Relaxed structures: Ti2Mo3Si3

In Ti2Mo3Si3, one Ti atom in 8 was replaced by Mn, Ag or Hf. All runs used one cell of 32 atoms, in which the atoms and the lattice relaxed.

Ti2Mo3Si3 (C2/c), relaxed in r2SCAN:
{"group": "C2/c", "cell": {"a": 10.899, "b": 9.673, "c": 4.937, "beta": 116.94}, "sites": [["Mo", "4e", 0, 0, 0.75], ["Mo", "8f", 0.2173, 0.4233, 0.2173], ["Si", "4e", 0, 0.5, 0.25], ["Si", "8f", 0.1634, 0.1651, 0.1634], ["Ti", "8f", 0.0793, 0.2747, 0.5795]]}

Ti2Mo3Si3 (C2/c), relaxed in PBEsol:
{"group": "C2/c", "cell": {"a": 10.837, "b": 9.625, "c": 4.912, "beta": 116.95}, "sites": [["Mo", "4e", 0, 0, 0.75], ["Mo", "8f", 0.2189, 0.4238, 0.219], ["Si", "4e", 0, 0.5, 0.25], ["Si", "8f", 0.1637, 0.166, 0.1637], ["Ti", "8f", 0.079, 0.2749, 0.5791]]}

Mn substituting for Ti in Ti2Mo3Si3 (C2/c), 1 in 8, spin-polarized, relaxed in r2SCAN:
32
Lattice="4.8364 4.8237 2.4651 4.8495 -4.8373 2.4662 -0.0003 0.0012 -9.8621" pbc="T T T"
Mo 0.005 -0.004 -8.632
Ti 4.085 -2.189 -7.38
Mo 2.716 0.752 -7.403
Mo 0.008 -0.004 -6.166
Si 4.842 -0.009 -6.164
Si 3.277 -3.245 -4.925
Mn 5.581 -2.167 -4.934
Si 8.061 -1.601 -4.924
Mo 2.741 -0.742 -4.941
Mo 6.955 0.763 -4.926
Si 1.596 1.59 -4.91
Ti 4.083 2.173 -4.93
Si 6.433 3.23 -4.937
Mo 0.002 -0.001 -3.695
Si 4.846 -0.018 -3.706
Ti 4.081 -2.196 -2.484
Mo 6.941 -0.764 -2.492
Mo 2.74 0.741 -2.459
Ti 5.607 2.171 -2.464
Si 3.251 3.232 -2.469
Si 4.847 -0.014 -1.237
Si 3.255 -3.241 -0.004
Ti 5.608 -2.191 0.003
Mo 2.742 -0.748 0.008
Mo 6.955 0.732 -0.009
Ti 4.08 2.169 -0.002
Si 6.427 3.229 0.009
Si 4.843 -0.007 1.243
Si 6.445 -3.243 2.451
Mo 6.951 -0.752 2.492
Ti 5.597 2.184 2.465
Mo 9.682 -0.015 3.7

Mn substituting for Ti in Ti2Mo3Si3 (C2/c), 1 in 8, spin-polarized, relaxed in PBEsol:
32
Lattice="4.7974 4.7948 2.4492 4.8076 -4.8051 2.4493 0.0003 0.0001 -9.7978" pbc="T T T"
Mo 2.665 0.75 -7.35
Ti 4.066 -2.174 -7.314
Mo 0.006 -0.006 -6.13
Si 4.813 -0.025 -6.11
Mo 4.792 4.775 -6.128
Si 3.277 -3.195 -4.898
Mn 5.52 -2.147 -4.901
Si 7.939 -1.603 -4.899
Mo 2.688 -0.718 -4.91
Mo 6.913 0.762 -4.891
Ti 4.059 2.147 -4.892
Si 6.389 3.203 -4.911
Si 4.822 -0.038 -3.695
Si 6.394 -3.2 -2.468
Ti 4.052 -2.182 -2.484
Mo 6.912 -0.749 -2.46
Mo 2.711 0.723 -2.449
Ti 5.574 2.153 -2.446
Si 3.229 3.199 -2.45
Mo 4.813 -4.796 -1.227
Si 4.808 -0.021 -1.231
Si 3.218 -3.208 -0.003
Ti 5.558 -2.18 0.003
Mo 2.698 -0.741 0.011
Mo 6.912 0.731 -0.01
Ti 4.054 2.151 -0.009
Si 6.375 3.206 0.014
Si 4.799 -0.009 1.236
Ti 5.529 2.176 2.448
Si 6.394 -3.205 2.474
Mo 6.915 -0.74 2.46
Mo 9.599 -0.009 3.682

Ag substituting for Ti in Ti2Mo3Si3 (C2/c), 1 in 8, relaxed in r2SCAN:
32
Lattice="4.8459 4.8256 2.4716 4.8744 -4.856 2.4754 0.0006 0.0039 -9.8952" pbc="T T T"
Mo 0.022 0 -8.658
Mo 2.775 0.732 -7.46
Ti 4.092 -2.184 -7.42
Si 1.606 -1.595 -7.428
Si 3.27 3.256 -7.405
Si 4.854 0.02 -6.205
Mo 2.74 -0.741 -4.972
Ti 4.088 2.18 -4.958
Ag 5.593 -2.189 -4.945
Mo 6.993 0.779 -4.939
Si 1.601 1.568 -4.835
Si 4.844 0.009 -3.707
Mo 4.849 4.794 -3.71
Ti 4.086 -2.209 -2.474
Mo 6.946 -0.792 -2.514
Mo 2.742 0.744 -2.456
Si 8.081 1.527 -2.467
Ti 5.596 2.18 -2.473
Si 4.867 -0.014 -1.242
Mo 4.838 4.809 -1.226
Si 1.614 1.587 -0.102
Si 3.277 -3.26 0.001
Ti 5.619 -2.198 0.002
Si 8.113 -1.622 0
Mo 2.768 -0.753 0.007
Mo 6.993 0.718 -0.02
Ti 4.096 2.165 0.012
Si 6.445 3.224 0.006
Si 4.882 -0.013 1.247
Mo 4.847 4.823 1.231
Mo 6.981 -0.759 2.517
Ti 5.64 2.185 2.466

Ag substituting for Ti in Ti2Mo3Si3 (C2/c), 1 in 8, relaxed in PBEsol:
32
Lattice="4.8172 4.8056 2.4571 4.845 -4.8355 2.4611 -0.0001 0.0041 -9.8363" pbc="T T T"
Mo 0.019 0 -8.607
Ti 4.074 -2.173 -7.379
Si 1.601 -1.594 -7.386
Mo 2.739 0.726 -7.408
Si 3.241 3.235 -7.364
Si 4.825 0.023 -6.166
Ag 5.551 -2.177 -4.915
Mo 2.713 -0.739 -4.94
Mo 6.967 0.775 -4.908
Ti 4.07 2.171 -4.928
Si 1.599 1.567 -4.811
Si 4.815 0.013 -3.685
Mo 4.82 4.775 -3.689
Ti 4.069 -2.197 -2.457
Mo 6.915 -0.787 -2.503
Si 8.024 1.527 -2.451
Ti 5.557 2.17 -2.458
Mo 2.714 0.736 -2.443
Si 4.838 -0.014 -1.234
Mo 4.809 4.79 -1.219
Si 1.61 1.586 -0.096
Si 3.253 -3.238 0.001
Ti 5.583 -2.187 0.003
Si 8.06 -1.623 0.003
Mo 2.739 -0.747 0.009
Mo 6.966 0.711 -0.019
Ti 4.075 2.154 0.011
Si 6.41 3.203 0.007
Si 4.852 -0.012 1.239
Mo 4.817 4.804 1.225
Mo 6.951 -0.754 2.503
Ti 5.597 2.175 2.451

Hf substituting for Ti in Ti2Mo3Si3 (C2/c), 1 in 8, relaxed in r2SCAN:
32
Lattice="4.8793 4.8497 2.4758 4.8789 -4.8493 2.4756 0.0011 -0.0002 -9.9049" pbc="T T T"
Mo 0.006 0.004 -8.665
Ti 4.09 -2.182 -7.456
Mo 2.796 0.712 -7.436
Si 3.353 3.25 -7.432
Si 4.88 0.023 -6.204
Mo 2.764 -0.748 -4.952
Mo 7.003 0.738 -4.954
Ti 4.089 2.194 -4.964
Hf 5.676 -2.184 -4.947
Si 6.465 3.247 -4.947
Si 4.861 0.033 -3.699
Mo 6.985 -0.742 -2.47
Mo 2.749 0.747 -2.472
Si 8.126 1.581 -2.478
Ti 5.641 2.194 -2.474
Si 3.277 3.249 -2.475
Si 6.462 -3.263 -2.434
Ti 4.09 -2.177 -2.449
Mo 0.006 0.001 -1.244
Si 4.876 0.01 -1.234
Mo 9.751 -0.007 -1.236
Mo 4.872 4.839 -1.237
Si 3.296 -3.253 0.001
Ti 5.652 -2.178 -0.003
Mo 2.767 -0.744 -0.002
Mo 6.998 0.745 0.001
Ti 4.1 2.184 0.008
Si 6.468 3.248 -0.007
Si 4.894 0 1.231
Si 6.471 -3.255 2.436
Mo 7.002 -0.74 2.471
Ti 5.683 2.178 2.473

Hf substituting for Ti in Ti2Mo3Si3 (C2/c), 1 in 8, relaxed in PBEsol:
32
Lattice="4.8503 4.8252 2.4635 4.8502 -4.825 2.4632 0.0009 -0.0003 -9.8552" pbc="T T T"
Mo 0.007 0.003 -8.622
Ti 4.069 -2.168 -7.418
Mo 2.761 0.702 -7.399
Si 3.333 3.223 -7.394
Si 4.85 0.025 -6.173
Hf 5.64 -2.17 -4.923
Mo 2.731 -0.739 -4.927
Mo 6.979 0.728 -4.929
Ti 4.067 2.18 -4.938
Si 6.429 3.22 -4.921
Si 4.833 0.034 -3.68
Mo 4.843 4.818 -3.693
Mo 6.96 -0.735 -2.458
Mo 2.717 0.737 -2.46
Si 8.073 1.581 -2.466
Ti 5.603 2.181 -2.461
Si 3.254 3.223 -2.463
Si 6.427 -3.238 -2.42
Ti 4.07 -2.164 -2.438
Mo 0.006 0.001 -1.238
Si 4.847 0.01 -1.229
Mo 4.842 4.814 -1.231
Si 3.274 -3.227 0.001
Ti 5.616 -2.164 -0.003
Mo 2.733 -0.734 -0.003
Mo 6.974 0.735 0
Ti 4.077 2.17 0.008
Si 6.433 3.222 -0.008
Si 4.864 0 1.225
Si 6.436 -3.229 2.422
Mo 6.977 -0.73 2.459
Ti 5.647 2.164 2.46
